Relaxed surfaces of Pr2Ni2Sn (Immm)

Miller indices refer to the conventional cell with roughly a = 4.4 Å, b = 5.7 Å, c = 8.7 Å. A slab's termination, or an adsorbate's site, needn't be the most stable one. Unless it was free, the lattice is the bulk crystal's, which may come from another functional.

A (112) slab with H added as an adsorbate (HNi6Pr6Sn3), relaxed in RPBE with the first 8 atoms held:
16
Lattice="5.7487 0 0 -1.3256 7.2154 0 0 0 22.2178" pbc="T T F"
Pr 3.687 3.436 6.918
Ni -0.493 6.024 6.923
Sn 0.85 1.509 6.97
Pr 2.37 6.898 7.442
Ni 0.797 4.149 7.713
Ni 2.568 1.758 9.196
Pr -0.375 6.322 9.664
Sn 2.517 4.472 9.859
Pr -0.331 2.63 10.093
Ni 2.467 7.189 10.461
Ni 4.232 4.82 11.978
Pr 2.725 2.144 12.363
Sn 5.497 0.255 12.688
Pr 1.333 5.545 12.832
Ni -0.101 2.961 12.896
H 1.208 3.386 13.824

A (112) slab with H added as an adsorbate (HNi6Pr6Sn3), relaxed in RPBE with the first 8 atoms held:
16
Lattice="5.7487 0 0 -1.3256 7.2154 0 0 0 22.2178" pbc="T T F"
Pr 3.687 3.436 6.918
Ni -0.493 6.024 6.923
Sn 0.85 1.509 6.97
Pr 2.37 6.898 7.442
Ni 0.797 4.149 7.713
Ni 2.568 1.758 9.196
Pr -0.375 6.322 9.664
Sn 2.517 4.472 9.859
Pr -0.348 2.624 10.039
Ni 2.471 7.152 10.538
Ni 4.093 4.828 12.09
Pr 2.642 2.02 12.277
Sn 5.508 0.248 12.732
Ni -0.322 2.901 12.843
Pr 1.248 5.459 12.826
H 4.195 3.892 13.434

A (112) slab with NH2 added as an adsorbate (H2NNi6Pr6Sn3), relaxed in RPBE with the first 8 atoms held:
18
Lattice="5.7487 0 0 -1.3256 7.2154 0 0 0 22.2178" pbc="T T F"
Pr 3.687 3.436 6.918
Ni -0.493 6.024 6.923
Sn 0.85 1.509 6.97
Pr 2.37 6.898 7.442
Ni 0.797 4.149 7.713
Ni 2.568 1.758 9.196
Pr -0.375 6.322 9.664
Sn 2.517 4.472 9.859
Pr -0.333 2.626 10.091
Ni 2.487 7.195 10.445
Ni 4.216 4.801 11.965
Pr 2.706 2.114 12.294
Sn 5.472 0.24 12.676
Ni -0.142 2.913 12.932
Pr 1.333 5.507 12.894
N 1.176 3.603 14.432
H 1.886 3.041 14.918
H 0.439 3.694 15.144

A (112) slab with NH2 added as an adsorbate (H2NNi6Pr6Sn3), relaxed in RPBE with the first 8 atoms held:
18
Lattice="5.7487 0 0 -1.3256 7.2154 0 0 0 22.2178" pbc="T T F"
Pr 3.687 3.436 6.918
Ni -0.493 6.024 6.923
Sn 0.85 1.509 6.97
Pr 2.37 6.898 7.442
Ni 0.797 4.149 7.713
Ni 2.568 1.758 9.196
Pr -0.375 6.322 9.664
Sn 2.517 4.472 9.859
Pr -0.363 2.612 10.033
Ni 2.516 7.183 10.466
Ni 4.222 4.977 11.91
Pr 2.654 2.21 12.489
Sn 5.488 0.333 12.714
Ni -0.366 3.007 12.683
Pr 1.345 5.558 12.933
N 2.083 3.792 14.465
H 2.941 3.981 14.998
H 1.418 3.383 15.129
